Relaxed structures from a DFT study of these cases:
- bis(ethylcyclopentadienyl)ruthenium adsorbed on a full inhibitor layer of 2,2,6,6-tetramethyl-3,5-heptanedione (enol) (bound by Hthd + NH2* → C11H19O2* + NH3; 1.7 per nm²) on amorphous Si3N4 with 4.3 NH2 and 4.3 NH per nm²
- the reaction N-H* + Ru(EtCp)2 → N-Ru(EtCp)* + EtCpH (Ru(EtCp)2 = bis(ethylcyclopentadienyl)ruthenium) at a full inhibitor layer of 2,2,6,6-tetramethyl-3,5-heptanedione (enol) (bound by Hthd + NH2* → C11H19O2* + NH3; 1.7 per nm²) on amorphous Si3N4 with 4.3 NH2 and 4.3 NH per nm²
- the reaction [C11H19O2]* + Ru(EtCp)2 → EtCp* + [C11H19O2]Ru(EtCp) (Ru(EtCp)2 = bis(ethylcyclopentadienyl)ruthenium) at a full inhibitor layer of 2,2,6,6-tetramethyl-3,5-heptanedione (enol) (bound by Hthd + NH2* → C11H19O2* + NH3; 1.7 per nm²) on amorphous Si3N4 with 4.3 NH2 and 4.3 NH per nm²
- bis(ethylcyclopentadienyl)ruthenium adsorbed on a full inhibitor layer of 2,2,6,6-tetramethyl-3,5-heptanedione (enol) (bound by Hthd + NH2* → C11H19O2* + NH3; 1.7 per nm²), less one molecule per cell, on amorphous Si3N4 with 4.3 NH2 and 4.3 NH per nm²
- the reaction N-H* + Ru(EtCp)2 → N-Ru(EtCp)* + EtCpH (Ru(EtCp)2 = bis(ethylcyclopentadienyl)ruthenium) at a full inhibitor layer of 2,2,6,6-tetramethyl-3,5-heptanedione (enol) (bound by Hthd + NH2* → C11H19O2* + NH3; 1.7 per nm²), less one molecule per cell, on amorphous Si3N4 with 4.3 NH2 and 4.3 NH per nm²
- the reaction [C11H19O2]* + Ru(EtCp)2 → EtCp* + [C11H19O2]Ru(EtCp) (Ru(EtCp)2 = bis(ethylcyclopentadienyl)ruthenium) at a full inhibitor layer of 2,2,6,6-tetramethyl-3,5-heptanedione (enol) (bound by Hthd + NH2* → C11H19O2* + NH3; 1.7 per nm²), less one molecule per cell, on amorphous Si3N4 with 4.3 NH2 and 4.3 NH per nm²

They can include metastable forms and reference structures, such as a clean host or a free molecule. Learned potentials proposed many of the starting structures, and made any amorphous part.

A slab (C25H63N45O2RuSi31), relaxed in r2SCAN+rVV10 with the first 39 atoms held:
167
Lattice="10.7284 0 0 0.5929 10.8538 0 0 0 30" pbc="T T F"
H 2.188 4.547 6
H 5.754 2.33 6.18
H 10.494 4.261 6.169
H 3.997 7.335 6.398
H 6.981 8.052 6.417
H 3.483 2.948 6.589
H 6.258 10.457 6.727
H 5.228 4.859 6.786
Si 1.007 4.577 6.898
H 1.956 8.568 7.009
H 10.335 1.802 7.178
N 3.734 6.919 7.282
Si 5.192 1.868 7.478
N 3.711 2.662 7.536
N 8.811 6.255 7.483
H 2.967 10.382 7.474
N 5.474 0.144 7.553
H 8.732 0.884 7.606
H 11.187 8.916 7.608
N 0.959 6.191 7.706
Si 7.428 7.49 7.714
N 8.138 0.096 7.828
Si 4.791 5.75 7.882
Si 2.231 7.385 7.867
N 10.335 8.554 8.019
N 1.193 3.546 8.275
Si 10.277 6.88 8.401
N 3.258 10.443 8.433
Si 10.619 2.415 8.501
N 6.178 6.616 8.522
Si 6.697 0.455 8.707
N 6.376 2.136 8.839
Si 2.889 3.427 8.774
Si 9.291 9.658 8.783
Si 8.696 4.95 8.914
N 7.897 8.588 8.904
N 9.094 3.269 8.985
N 3.942 4.813 9.137
N 2.371 7.853 9.543
Si 2.25 0.796 9.612
N 0.529 1.135 9.564
Si 3.475 9.26 9.638
Si 7.499 3.03 9.846
N 9.789 5.981 9.78
N 7.275 4.746 9.893
N 3.059 2.268 10.009
N 4.977 8.638 9.987
Si 6.626 8.93 10.007
Si 6.414 6.202 10.218
N 7.097 10.532 10.34
N 9.644 10.514 10.31
Si 3.928 5.077 10.829
N 3.395 10.564 10.81
Si 10.52 0.257 10.902
Si 2.002 7.066 11.113
N 6.948 7.64 11.141
N 5.006 6.271 11.234
N 2.315 5.335 11.305
Si 10.045 5.743 11.427
N 7.792 2.463 11.468
Si 8.423 10.287 11.498
Si 3.638 2.442 11.636
N 4.631 3.775 11.622
Si 4.8 7.948 11.628
N 0.95 9.669 11.624
N 10.525 4.103 11.741
N 0.412 7.028 11.764
N 3.088 8.018 12.128
N 4.718 1.253 12.242
N 10.475 1.352 12.278
Si 9.441 2.788 12.272
N 8.97 8.81 12.322
Si 4.338 10.701 12.265
Si 1.419 4.24 12.378
Si 10.641 8.541 12.43
Si 6.445 1.732 12.528
H 5.097 3.997 12.499
N 8.725 6 12.478
N 2.2 2.688 12.613
Si 7.911 7.477 12.566
N 5.231 9.293 12.683
Si 2.137 9.338 12.837
N 7.236 0.248 12.867
H 6.19 9.586 12.858
Si 1.252 1.367 13.231
H 8.546 5.272 13.162
N 2.906 10.82 13.32
H 7.746 0.158 13.745
N 6.261 2.826 13.832
N 9.109 3.256 13.909
N 0.877 8.754 13.88
N 1.24 4.854 13.985
H 0.987 5.833 14.044
H 3.439 6.328 14.056
N 7.109 7.429 14.064
H 7.1 3.285 14.173
H 9.915 3.765 14.273
H 6.387 8.079 14.333
H 6.889 6.52 14.446
H 8.974 2.446 14.514
H 5.622 2.564 14.568
H 1.989 4.681 14.641
H 1.028 8.057 14.597
O 0.815 1.665 14.811
H 3.211 2.499 15.044
C 3.989 6.553 14.957
H 3.944 8.784 14.989
O 8.921 0.648 15.173
C 4.255 7.863 15.45
H 4.008 10.849 15.448
H 4.614 4.551 15.724
H 8.055 9.401 15.698
C 4.608 5.622 15.84
C 0.97 1.211 16.048
C 3.076 2.589 16.124
H 11.043 6.23 16.227
C 9.328 0.385 16.306
H 2.561 3.529 16.333
H 6.688 0.846 16.367
C 3.182 0.13 16.503
H 7.508 4.736 16.513
H 4.063 2.647 16.594
C 5.049 7.736 16.633
H 9.333 8.585 16.594
C 10.674 0.647 16.749
C 2.335 1.394 16.715
C 8.487 9.269 16.689
H 1.004 8.788 16.816
C 5.273 6.344 16.882
H 8.014 6.376 16.916
H 3.255 10.093 16.859
C 0.946 6.556 17.043
Ru 3.122 6.808 16.956
H 4.116 0.235 17.06
H 5.421 8.55 17.237
C 7.571 5.467 17.325
H 7.742 8.794 17.333
C 8.917 10.61 17.294
C 7.113 0.698 17.361
C 1.29 7.903 17.368
H 0.176 0.372 17.764
H 7.393 1.674 17.768
C 6.182 5.749 17.909
H 6.348 0.266 18.012
H 1.458 4.628 18.049
C 1.55 5.702 18.015
H 8.246 5.067 18.085
C 2.194 1.612 18.229
H 5.752 4.817 18.288
H 1.48 2.405 18.46
C 2.104 7.872 18.543
H 3.167 1.897 18.635
H 1.88 0.706 18.748
H 10.288 9.678 18.717
C 9.456 10.385 18.705
H 6.264 6.427 18.764
C 2.27 6.51 18.953
H 2.528 8.731 19.045
H 9.187 0.464 19.174
H 3.809 4.266 19.271
H 8.664 9.962 19.328
H 2.373 3.973 20.249
C 3.292 4.558 20.187
C 2.995 6.05 20.18
H 3.925 6.619 20.274
H 3.918 4.285 21.038
H 2.394 6.304 21.063

A slab (C25H63N45O2RuSi31), relaxed in r2SCAN+rVV10 with the first 39 atoms held:
167
Lattice="10.7284 0 0 0.5929 10.8538 0 0 0 30" pbc="T T F"
H 2.188 4.547 6
H 5.754 2.33 6.18
H 10.494 4.261 6.169
H 3.997 7.335 6.398
H 6.981 8.052 6.417
H 3.483 2.948 6.589
H 6.258 10.457 6.727
H 5.228 4.859 6.786
Si 1.007 4.577 6.898
H 1.956 8.568 7.009
H 10.335 1.802 7.178
N 3.734 6.919 7.282
Si 5.192 1.868 7.478
N 3.711 2.662 7.536
N 8.811 6.255 7.483
H 2.967 10.382 7.474
N 5.474 0.144 7.553
H 8.732 0.884 7.606
H 11.187 8.916 7.608
N 0.959 6.191 7.706
Si 7.428 7.49 7.714
N 8.138 0.096 7.828
Si 4.791 5.75 7.882
Si 2.231 7.385 7.867
N 10.335 8.554 8.019
N 1.193 3.546 8.275
Si 10.277 6.88 8.401
N 3.258 10.443 8.433
Si 10.619 2.415 8.501
N 6.178 6.616 8.522
Si 6.697 0.455 8.707
N 6.376 2.136 8.839
Si 2.889 3.427 8.774
Si 9.291 9.658 8.783
Si 8.696 4.95 8.914
N 7.897 8.588 8.904
N 9.094 3.269 8.985
N 3.942 4.813 9.137
N 2.371 7.853 9.543
Si 2.25 0.795 9.612
N 0.529 1.136 9.564
Si 3.472 9.261 9.639
Si 7.5 3.029 9.844
N 9.788 5.98 9.785
N 7.278 4.748 9.902
N 3.064 2.262 10
N 4.974 8.642 9.994
Si 6.623 8.931 10.008
Si 6.405 6.201 10.217
N 7.099 10.533 10.345
N 9.645 10.509 10.311
Si 3.921 5.076 10.825
N 3.392 10.562 10.813
Si 10.521 0.255 10.901
Si 2 7.066 11.11
N 6.935 7.64 11.144
N 4.997 6.271 11.228
N 2.303 5.333 11.275
Si 10.045 5.753 11.439
N 7.798 2.452 11.456
Si 8.426 10.287 11.5
Si 3.639 2.437 11.627
N 4.624 3.774 11.613
Si 4.79 7.944 11.632
N 0.954 9.666 11.62
N 10.522 4.113 11.765
N 0.411 7.035 11.761
N 3.08 8.01 12.14
N 4.717 1.245 12.235
N 10.471 1.349 12.277
Si 9.44 2.783 12.272
N 8.96 8.804 12.317
Si 4.33 10.696 12.273
Si 1.429 4.247 12.367
Si 10.633 8.546 12.418
Si 6.445 1.729 12.517
H 5.114 3.982 12.481
N 8.754 6.032 12.529
N 2.194 2.688 12.588
Si 7.887 7.48 12.566
N 5.219 9.283 12.702
Si 2.13 9.336 12.848
N 7.251 0.255 12.872
H 6.179 9.578 12.874
H 8.448 5.245 13.091
Si 1.252 1.374 13.224
N 2.899 10.82 13.324
H 7.725 0.142 13.763
N 6.265 2.855 13.779
N 9.093 3.249 13.904
N 0.847 8.776 13.877
N 1.34 4.896 13.975
H 1.082 5.876 14.012
N 6.95 7.387 13.985
H 7.109 3.319 14.1
H 6.185 7.994 14.229
H 9.883 3.772 14.276
H 8.957 2.446 14.522
H 5.617 2.648 14.523
H 2.187 4.769 14.516
H 0.926 8.118 14.638
H 3.53 1.731 14.724
H 7.215 6.773 14.739
O 0.791 1.689 14.791
H 3.911 6.816 14.814
H 5.593 5.153 15.176
O 8.798 0.866 15.503
H 3 3.177 15.6
C 3.383 2.161 15.713
H 9.366 6.136 15.739
H 2.94 8.018 15.658
H 3.703 10.297 15.673
C 3.752 7.3 15.781
C 1.038 1.242 16.019
H 4.656 7.861 16.034
H 4.352 2.227 16.211
C 5.495 4.831 16.203
H 10.956 4.345 16.347
H 7.099 3.273 16.392
H 7.553 8.032 16.409
C 9.352 0.681 16.588
C 2.464 1.31 16.579
H 2.521 5.739 16.615
H 7.505 10.27 16.683
C 3.634 10.741 16.666
C 10.77 0.796 16.828
C 6.292 3.83 16.845
C 9.687 6.043 16.783
H 9.344 3.913 16.923
C 3.431 6.296 16.88
H 10.534 6.737 16.898
H 6.664 1.124 17.002
C 10.165 4.621 17.047
C 4.528 5.313 17.143
H 4.637 10.785 17.099
H 3.011 10.1 17.294
C 7.046 0.198 17.431
C 7.621 7.524 17.36
C 8.582 6.512 17.682
H 9.668 9.087 17.73
C 8.511 0.339 17.833
H 0.358 0.528 17.823
H 3.196 6.821 17.811
Ru 6.552 5.711 17.886
C 2.453 1.931 17.988
H 1.993 2.921 17.977
H 10.553 4.509 18.063
C 5.818 3.687 18.187
H 3.484 2.04 18.33
H 7.039 10.8 18.309
H 8.345 2.44 18.422
C 4.74 4.604 18.369
C 6.81 7.774 18.508
C 9.613 9.89 18.466
H 6 8.486 18.572
H 1.925 1.312 18.715
C 8.652 1.483 18.85
H 6.204 3.007 18.931
H 10.601 10.013 18.912
C 8.351 6.137 19.045
H 9.68 1.59 19.201
H 4.169 4.743 19.276
H 8.929 9.567 19.253
H 8.897 5.385 19.595
C 7.26 6.911 19.553
H 8.019 1.279 19.719
H 6.85 6.85 20.55

A slab (C11H45N45O2Si31), relaxed in r2SCAN+rVV10 with the first 39 atoms held:
134
Lattice="10.7284 0 0 0.5929 10.8538 0 0 0 27.5" pbc="T T F"
H 2.188 4.547 6
H 5.754 2.33 6.18
H 10.494 4.261 6.169
H 3.997 7.335 6.398
H 6.981 8.052 6.417
H 3.483 2.948 6.589
H 6.258 10.457 6.727
H 5.228 4.859 6.786
Si 1.007 4.577 6.898
H 1.956 8.568 7.009
H 10.335 1.802 7.178
N 3.734 6.919 7.282
Si 5.192 1.868 7.478
N 3.711 2.662 7.536
N 8.811 6.255 7.483
H 2.967 10.382 7.474
N 5.474 0.144 7.553
H 8.732 0.884 7.605
H 11.187 8.916 7.608
N 0.959 6.191 7.706
Si 7.428 7.49 7.714
N 8.138 0.096 7.828
Si 4.791 5.75 7.882
Si 2.231 7.385 7.867
N 10.335 8.554 8.019
N 1.193 3.546 8.275
Si 10.277 6.88 8.401
N 3.258 10.443 8.433
Si 10.619 2.415 8.501
N 6.178 6.616 8.522
Si 6.697 0.455 8.707
N 6.376 2.136 8.839
Si 2.889 3.427 8.774
Si 9.291 9.658 8.783
Si 8.696 4.95 8.914
N 7.897 8.588 8.904
N 9.094 3.269 8.985
N 3.942 4.813 9.137
N 2.371 7.853 9.543
Si 2.253 0.796 9.612
N 0.532 1.135 9.559
Si 3.474 9.261 9.638
Si 7.5 3.03 9.847
N 9.786 5.98 9.784
N 7.278 4.749 9.902
N 3.062 2.266 10.005
N 4.975 8.641 9.991
Si 6.623 8.932 10.006
Si 6.406 6.201 10.217
N 7.096 10.534 10.339
N 9.644 10.516 10.307
Si 3.924 5.073 10.827
N 3.395 10.563 10.812
Si 10.522 0.259 10.894
Si 2.006 7.062 11.11
N 6.933 7.642 11.149
N 4.997 6.271 11.224
N 2.308 5.33 11.288
Si 10.046 5.755 11.436
N 7.795 2.465 11.467
Si 8.423 10.294 11.494
Si 3.638 2.441 11.634
N 4.631 3.774 11.619
Si 4.794 7.944 11.631
N 0.96 9.672 11.61
N 0.414 7.038 11.749
N 10.519 4.115 11.768
N 3.086 8.01 12.136
N 4.717 1.251 12.241
N 10.475 1.353 12.267
Si 9.441 2.785 12.277
N 8.972 8.811 12.311
Si 4.336 10.699 12.272
Si 1.423 4.248 12.378
Si 10.643 8.548 12.406
Si 6.442 1.735 12.53
H 5.099 3.997 12.495
N 8.763 6.043 12.534
N 2.197 2.693 12.603
Si 7.894 7.491 12.565
N 5.225 9.286 12.698
Si 2.139 9.34 12.833
N 7.237 0.252 12.862
H 6.185 9.585 12.859
H 8.439 5.258 13.09
Si 1.251 1.371 13.22
N 2.905 10.821 13.322
H 7.746 0.163 13.742
N 6.265 2.835 13.823
N 9.107 3.227 13.918
N 0.865 8.77 13.863
N 1.294 4.878 13.989
H 0.936 5.825 14.038
N 6.964 7.397 13.994
H 7.105 3.295 14.159
H 6.23 8.039 14.244
H 9.895 3.754 14.291
H 8.987 2.412 14.521
H 2.143 4.828 14.538
H 5.61 2.607 14.555
H 0.981 8.093 14.602
O 0.808 1.646 14.806
H 3.588 1.637 14.846
H 7.384 6.965 14.803
O 8.924 0.589 15.17
H 7.617 9.7 15.46
H 2.863 3.03 15.657
H 9.597 8.176 15.687
C 3.327 2.056 15.817
H 3.863 10.167 15.758
C 1.042 0.956 15.924
C 9.441 0.003 16.119
H 4.247 2.199 16.391
C 0.087 0.196 16.524
C 7.724 9.975 16.51
H 6.743 0.135 16.63
C 2.408 1.122 16.601
C 9.693 8.455 16.738
C 3.691 10.609 16.741
H 10.742 8.352 17.027
C 9.181 9.884 16.96
H 7.112 9.294 17.107
H 4.654 10.739 17.24
H 9.106 7.755 17.34
H 3.093 9.915 17.335
H 0.989 10.549 17.431
H 1.677 2.696 17.923
C 2.184 1.731 17.998
C 9.272 10.246 18.449
H 3.15 1.886 18.486
H 8.411 0.438 18.619
H 1.582 1.08 18.632
H 10.27 10.081 18.858
H 8.578 9.621 19.016

A slab (C11H45N45O2Si31), relaxed in r2SCAN+rVV10 with the first 39 atoms held:
134
Lattice="10.7284 0 0 0.5929 10.8538 0 0 0 27.5" pbc="T T F"
H 2.188 4.547 6
H 5.754 2.33 6.18
H 10.494 4.261 6.169
H 3.997 7.335 6.398
H 6.981 8.052 6.417
H 3.483 2.948 6.589
H 6.258 10.457 6.727
H 5.228 4.859 6.786
Si 1.007 4.577 6.898
H 1.956 8.568 7.009
H 10.335 1.802 7.178
N 3.734 6.919 7.282
Si 5.192 1.868 7.478
N 3.711 2.662 7.536
N 8.811 6.255 7.483
H 2.967 10.382 7.474
N 5.474 0.144 7.553
H 8.732 0.884 7.605
H 11.187 8.916 7.608
N 0.959 6.191 7.706
Si 7.428 7.49 7.714
N 8.138 0.096 7.828
Si 4.791 5.75 7.882
Si 2.231 7.385 7.867
N 10.335 8.554 8.019
N 1.193 3.546 8.275
Si 10.277 6.88 8.401
N 3.258 10.443 8.433
Si 10.619 2.415 8.501
N 6.178 6.616 8.522
Si 6.697 0.455 8.707
N 6.376 2.136 8.839
Si 2.889 3.427 8.774
Si 9.291 9.658 8.783
Si 8.696 4.95 8.914
N 7.897 8.588 8.904
N 9.094 3.269 8.985
N 3.942 4.813 9.137
N 2.371 7.853 9.543
Si 2.253 0.796 9.612
N 0.532 1.136 9.559
Si 3.473 9.261 9.64
Si 7.499 3.03 9.847
N 9.787 5.978 9.785
N 7.278 4.749 9.903
N 3.063 2.265 10.003
N 4.974 8.641 9.991
Si 6.622 8.932 10.006
Si 6.406 6.202 10.217
N 7.096 10.533 10.338
N 9.644 10.516 10.307
Si 3.924 5.075 10.826
N 3.393 10.564 10.814
Si 10.522 0.259 10.895
Si 2.005 7.063 11.11
N 6.934 7.643 11.148
N 4.998 6.272 11.225
N 2.307 5.33 11.283
Si 10.045 5.756 11.438
N 7.793 2.466 11.468
Si 8.423 10.292 11.493
Si 3.64 2.44 11.63
N 4.631 3.775 11.618
Si 4.792 7.946 11.631
N 0.957 9.673 11.615
N 10.518 4.117 11.777
N 0.414 7.037 11.75
N 3.084 8.011 12.136
N 4.716 1.249 12.239
N 10.475 1.354 12.267
Si 9.44 2.783 12.277
N 8.971 8.811 12.313
Si 4.331 10.7 12.278
Si 1.427 4.247 12.375
Si 10.642 8.547 12.408
Si 6.44 1.732 12.529
H 5.1 3.997 12.493
N 8.761 6.044 12.536
N 2.199 2.692 12.599
Si 7.892 7.492 12.566
N 5.222 9.287 12.699
Si 2.137 9.339 12.837
N 7.234 0.25 12.861
H 6.183 9.587 12.857
H 8.433 5.258 13.088
Si 1.249 1.373 13.223
N 2.898 10.821 13.327
H 7.756 0.157 13.733
N 6.261 2.828 13.825
N 9.1 3.217 13.922
N 0.866 8.76 13.865
N 1.323 4.885 13.987
H 0.98 5.838 14.03
N 6.963 7.401 13.995
H 7.099 3.289 14.165
H 6.227 8.041 14.246
H 9.888 3.742 14.299
H 8.987 2.396 14.515
H 2.191 4.837 14.508
H 5.606 2.593 14.555
H 0.987 8.073 14.593
O 0.821 1.701 14.8
H 7.373 6.953 14.8
H 3.313 2.326 14.948
O 9.028 0.494 15.083
H 3.815 0.704 15.436
H 7.642 9.763 15.465
H 9.573 8.18 15.603
C 3.505 1.682 15.807
C 1.045 1.085 15.963
C 10.115 10.82 16.076
H 4.325 2.113 16.389
H 1.6 3.623 16.387
C 0.145 0.235 16.528
C 7.785 10.017 16.515
H 6.843 0.189 16.662
C 2.276 1.575 16.717
C 9.707 8.428 16.658
H 10.76 8.286 16.916
C 9.248 9.868 16.928
H 7.163 9.351 17.118
C 1.906 2.986 17.218
H 9.113 7.734 17.26
H 1.028 10.649 17.468
H 3.403 10.513 17.605
H 2.771 3.437 17.711
C 2.631 0.691 17.914
H 1.084 2.938 17.936
H 3.546 1.068 18.376
C 9.382 10.179 18.425
H 8.59 0.38 18.632
H 1.852 0.7 18.678
H 10.371 9.936 18.816
H 8.654 9.584 18.982

A slab (C25H63N45O2RuSi31), relaxed in r2SCAN+rVV10 with the first 39 atoms held:
167
Lattice="10.7284 0 0 0.5929 10.8538 0 0 0 30" pbc="T T F"
H 2.188 4.547 6
H 5.754 2.33 6.18
H 10.494 4.261 6.169
H 3.997 7.335 6.398
H 6.981 8.052 6.417
H 3.483 2.948 6.589
H 6.258 10.457 6.727
H 5.228 4.859 6.786
Si 1.007 4.577 6.898
H 1.956 8.568 7.009
H 10.335 1.802 7.178
N 3.734 6.919 7.282
Si 5.192 1.868 7.478
N 3.711 2.662 7.536
N 8.811 6.255 7.483
H 2.967 10.382 7.474
N 5.474 0.144 7.553
H 8.732 0.884 7.606
H 11.187 8.916 7.608
N 0.959 6.191 7.706
Si 7.428 7.49 7.714
N 8.138 0.096 7.828
Si 4.791 5.75 7.882
Si 2.231 7.385 7.867
N 10.335 8.554 8.019
N 1.193 3.546 8.275
Si 10.277 6.88 8.401
N 3.258 10.443 8.433
Si 10.619 2.415 8.501
N 6.178 6.616 8.522
Si 6.697 0.455 8.707
N 6.376 2.136 8.839
Si 2.889 3.427 8.774
Si 9.291 9.658 8.783
Si 8.696 4.95 8.914
N 7.897 8.588 8.904
N 9.094 3.269 8.985
N 3.942 4.813 9.137
N 2.371 7.853 9.543
Si 2.251 0.792 9.615
N 0.529 1.135 9.565
Si 3.475 9.261 9.638
Si 7.498 3.031 9.844
N 9.789 5.978 9.783
N 7.277 4.748 9.898
N 3.068 2.259 9.997
N 4.975 8.635 9.986
Si 6.626 8.932 10.018
Si 6.417 6.206 10.223
N 7.097 10.535 10.345
N 9.64 10.505 10.315
Si 3.925 5.08 10.82
N 3.401 10.561 10.818
Si 10.517 0.255 10.899
Si 1.99 7.063 11.096
N 2.299 5.331 11.243
N 5.006 6.268 11.24
N 6.942 7.643 11.159
Si 10.028 5.754 11.438
N 7.794 2.463 11.464
Si 8.421 10.285 11.51
Si 3.644 2.434 11.621
N 4.625 3.775 11.607
Si 4.779 7.947 11.62
N 0.955 9.668 11.612
N 10.516 4.116 11.774
N 0.406 7.029 11.763
N 3.071 8.003 12.122
N 4.723 1.255 12.249
N 10.473 1.352 12.274
Si 9.437 2.782 12.265
Si 1.435 4.247 12.336
N 8.971 8.812 12.345
Si 4.343 10.702 12.283
Si 10.641 8.546 12.42
Si 6.453 1.728 12.534
H 5.126 3.975 12.467
N 8.719 6.03 12.498
N 2.196 2.688 12.575
Si 7.882 7.501 12.605
N 5.199 9.276 12.687
Si 2.141 9.345 12.829
N 7.261 0.263 12.876
H 6.117 9.462 13.076
Si 1.253 1.38 13.223
H 8.489 5.299 13.163
N 2.9 10.83 13.331
H 7.742 0.124 13.761
N 6.268 2.829 13.821
N 9.089 3.238 13.905
N 1.421 4.941 13.927
H 1.347 5.953 13.906
N 0.878 8.763 13.862
H 5.162 5.437 13.965
H 5.975 7.451 13.995
H 7.052 3.386 14.139
N 6.988 7.472 14.079
H 9.908 3.704 14.29
H 8.896 2.433 14.494
H 5.545 2.687 14.507
H 2.259 4.72 14.45
H 0.982 8.118 14.63
H 10.228 6.328 14.719
H 3.297 7.166 14.663
O 0.817 1.779 14.773
H 3.226 2.609 14.882
C 4.829 5.518 15.003
O 9.074 0.451 15.174
H 4.188 4.641 15.177
C 4.08 6.781 15.302
H 3.587 1.027 15.565
C 9.775 6.538 15.673
C 3.379 2.07 15.818
Ru 7.616 6.891 15.846
H 9.874 8.756 15.843
H 2.555 9.384 15.783
H 6.584 0.539 15.881
C 5.928 5.495 16.047
C 0.916 1.614 16.083
H 1.439 4.179 16.202
C 9.3 0.735 16.348
H 4.254 2.485 16.327
H 9.165 4.481 16.327
C 9.578 7.803 16.264
H 6.335 4.543 16.369
C 4.561 7.362 16.422
C 9.17 5.545 16.516
H 7.717 9.845 16.513
H 7.475 2.687 16.69
C 6.925 0.03 16.784
C 10.601 1.156 16.829
C 2.171 2.184 16.751
H 1.977 8.034 16.772
C 2.609 8.926 16.771
C 5.696 6.579 16.924
H 4.711 9.411 16.964
C 1.865 3.664 17.063
C 4.04 8.561 17.143
C 8.147 0.734 17.373
H 2.783 4.181 17.362
H 6.11 0.045 17.513
C 8.842 7.592 17.487
H 2.174 9.635 17.475
C 7.788 2.206 17.621
C 8.658 6.19 17.683
H 2.79 0.438 17.905
H 10.739 1.183 17.899
H 1.147 3.736 17.883
H 8.636 2.761 18.026
H 5.947 6.598 17.977
C 2.534 1.484 18.065
H 4.11 8.358 18.219
H 8.53 8.357 18.177
H 6.962 2.275 18.335
H 3.408 1.984 18.489
H 9.735 10.026 18.545
H 7.202 4.934 18.631
C 8.578 0.093 18.701
H 1.74 1.542 18.81
C 8.085 5.526 18.899
H 9.199 0.767 19.293
H 8.818 4.802 19.27
H 8.287 10.71 19.3
H 6.995 7.231 19.713
C 7.739 6.495 20.024
H 8.625 7.043 20.351
H 7.337 5.958 20.885

A slab (C18H53N45O2RuSi31), relaxed in r2SCAN+rVV10 with the first 39 atoms held:
150
Lattice="10.7284 0 0 0.5929 10.8538 0 0 0 30" pbc="T T F"
H 2.188 4.547 6
H 5.754 2.33 6.18
H 10.494 4.261 6.169
H 3.997 7.335 6.398
H 6.981 8.052 6.417
H 3.483 2.948 6.589
H 6.258 10.457 6.727
H 5.228 4.859 6.786
Si 1.007 4.577 6.898
H 1.956 8.568 7.009
H 10.335 1.802 7.178
N 3.734 6.919 7.282
Si 5.192 1.868 7.478
N 3.711 2.662 7.536
N 8.811 6.255 7.483
H 2.967 10.382 7.474
N 5.474 0.144 7.553
H 8.732 0.884 7.606
H 11.187 8.916 7.608
N 0.959 6.191 7.706
Si 7.428 7.49 7.714
N 8.138 0.096 7.828
Si 4.791 5.75 7.882
Si 2.231 7.385 7.867
N 10.335 8.554 8.019
N 1.193 3.546 8.275
Si 10.277 6.88 8.401
N 3.258 10.443 8.433
Si 10.619 2.415 8.501
N 6.178 6.616 8.522
Si 6.697 0.455 8.707
N 6.376 2.136 8.839
Si 2.889 3.427 8.774
Si 9.291 9.658 8.783
Si 8.696 4.95 8.914
N 7.897 8.588 8.904
N 9.094 3.269 8.985
N 3.942 4.813 9.137
N 2.371 7.853 9.543
Si 2.252 0.796 9.611
N 0.532 1.135 9.56
Si 3.47 9.263 9.641
Si 7.496 3.031 9.846
N 9.789 5.977 9.786
N 7.275 4.748 9.897
N 3.066 2.264 10.002
N 4.971 8.643 9.99
Si 6.621 8.932 10.007
Si 6.41 6.204 10.221
N 7.097 10.535 10.336
N 9.646 10.519 10.304
Si 3.921 5.079 10.821
N 3.389 10.566 10.816
Si 10.524 0.252 10.896
Si 1.997 7.066 11.106
N 4.998 6.271 11.23
N 6.925 7.649 11.157
N 2.297 5.332 11.252
Si 10.031 5.757 11.443
N 7.788 2.463 11.468
Si 8.425 10.291 11.49
Si 3.637 2.439 11.629
N 4.619 3.779 11.621
Si 4.793 7.947 11.628
N 0.955 9.666 11.625
N 10.515 4.12 11.794
N 0.411 7.029 11.769
N 3.081 8.005 12.141
N 4.711 1.25 12.245
N 10.471 1.352 12.263
Si 9.434 2.779 12.266
N 8.973 8.812 12.295
Si 4.321 10.702 12.282
Si 1.436 4.252 12.355
Si 10.637 8.544 12.423
Si 6.438 1.727 12.532
H 5.1 4.004 12.488
N 8.716 6.031 12.498
N 2.19 2.688 12.589
Si 7.892 7.505 12.583
N 5.214 9.289 12.698
H 6.176 9.59 12.847
N 7.235 0.247 12.86
Si 2.132 9.333 12.852
Si 1.242 1.372 13.219
H 8.489 5.309 13.172
N 2.891 10.823 13.335
H 7.738 0.123 13.737
N 6.255 2.816 13.832
N 9.084 3.201 13.915
N 1.432 4.954 13.948
H 1.338 5.965 13.912
N 0.859 8.758 13.879
N 7.071 7.523 14.083
H 7.048 3.359 14.151
H 6.242 8.114 14.186
H 9.9 3.659 14.315
H 8.908 2.374 14.48
H 5.539 2.659 14.523
H 2.282 4.749 14.461
H 0.951 8.092 14.631
O 0.792 1.744 14.776
H 3.227 2.511 14.924
O 9.057 0.404 15.069
H 10.188 5.89 15.123
H 3.687 0.913 15.515
H 6.665 0.141 15.821
C 3.406 1.922 15.825
Ru 7.701 7.02 15.843
C 0.949 1.354 16.037
C 9.547 6.096 15.968
H 8.286 4.25 16.076
C 9.35 0.449 16.26
H 1.455 3.912 16.262
H 4.244 2.364 16.372
C 8.542 5.21 16.495
H 7.852 9.461 16.46
C 10.694 0.721 16.733
C 2.182 1.908 16.746
H 7.449 2.287 16.697
H 10.184 8.144 16.656
C 7.608 10.497 16.726
C 9.558 7.273 16.8
H 5.969 4.008 16.955
C 1.814 3.357 17.129
H 5.156 5.552 17.178
C 8.226 0.363 17.317
H 2.692 3.867 17.533
H 6.791 10.487 17.453
C 7.827 1.818 17.609
C 7.952 5.821 17.649
C 5.659 4.737 17.705
H 2.726 0.076 17.801
H 0.159 0.554 17.779
C 8.585 7.083 17.831
H 1.027 3.365 17.887
C 2.542 1.131 18.014
H 8.668 2.407 17.982
H 3.453 1.556 18.44
H 7.028 1.841 18.356
H 4.939 4.253 18.367
H 9.763 9.593 18.441
C 6.856 5.258 18.497
H 8.304 7.808 18.58
C 9.267 10.548 18.62
H 1.768 1.201 18.78
H 7.266 4.445 19.108
H 9.354 0.329 19.191
H 6.524 6.031 19.197
H 8.395 10.36 19.251
